Relaxed point defects in Lu8O11 (P-1)

Each is one defect in a periodic cell, named by the atoms that it adds and removes. Nearby atoms may have rearranged, and its site needn't be the most stable one. Unless it was free, the lattice is the bulk crystal's, which may come from another functional.

One Lu vacancy (Lu31O44, net moment 1 μB), relaxed in r2SCAN:
75
Lattice="-5.9815 4.2102 -7.321 5.9598 -4.2474 -7.3222 11.8863 -21.1663 -7.3229" pbc="T T T"
O 9.596 -17.77 -19.927
O 8.239 -13.478 -16.663
O 9.468 -17.812 -16.598
Lu 9.091 -15.618 -16.461
O 6.956 -16.059 -16.402
O 3.986 -7.58 -16.423
Lu 6.084 -13.895 -16.247
Lu 6.084 -10.758 -14.974
O 14.081 -21.108 -14.923
O 11.383 -19.024 -14.871
O 1.006 -2.011 -14.567
O 3.951 -10.456 -14.504
Lu 14.675 -23.158 -14.378
O 9.364 -14.877 -14.429
O 6.739 -12.828 -14.317
Lu 14.676 -19.991 -13.022
O 9.36 -18.245 -12.986
O 6.916 -15.901 -12.951
O 6.44 -9.768 -12.986
O 3.937 -7.441 -12.952
O 11.264 -16.202 -12.926
Lu 5.784 -14.028 -12.869
Lu 2.777 -5.529 -12.877
Lu 11.682 -18.255 -12.814
O 0.788 -4.938 -12.83
Lu 6.091 -7.661 -12.663
O 12.537 -20.444 -12.641
Lu 9.125 -16.081 -12.635
O 6.539 -12.73 -11.269
O 3.581 -4.272 -11.284
O 3.732 -10.807 -11.207
Lu 3.165 -8.667 -11.221
O 0.765 -2.342 -11.21
Lu 0.204 -0.211 -11.228
Lu 5.932 -10.602 -10.983
O 11.099 -18.861 -10.756
O 8.132 -10.397 -10.759
Lu 11.661 -20.992 -10.738
O 8.284 -16.932 -10.682
Lu 8.7 -12.536 -10.745
O 5.325 -8.473 -10.697
Lu 5.774 -13.543 -9.303
Lu 2.739 -5.123 -9.331
O -0.673 -0.759 -9.325
Lu 0.183 -2.949 -9.152
O 11.076 -16.265 -9.136
Lu 9.088 -15.674 -9.089
Lu 6.081 -7.175 -9.097
O 7.927 -13.762 -9.014
O 5.424 -11.436 -8.98
O 4.949 -5.302 -9.016
O 0.601 -5.001 -9.04
O 2.504 -2.959 -8.98
Lu -2.812 -1.213 -8.944
O 5.126 -8.376 -7.649
Lu -2.81 1.955 -7.588
O 7.913 -10.748 -7.462
O 2.501 -6.326 -7.537
O 10.859 -19.192 -7.399
Lu 8.923 -12.707 -7.323
Lu 2.952 -8.478 -7.322
Lu -0.011 -0.019 -7.322
O 0.481 -2.179 -7.095
Lu 5.781 -10.445 -6.992
O -2.217 -0.095 -7.043
Lu 5.781 -7.309 -5.719
O 4.909 -5.145 -5.564
O 7.878 -13.623 -5.543
Lu 2.774 -5.585 -5.505
O 2.396 -3.392 -5.368
O 3.625 -7.725 -5.303
Lu 2.98 -2.124 -3.661
Lu -2.991 2.105 -3.66
O 2.269 -3.434 -2.039
Lu 0 0 0
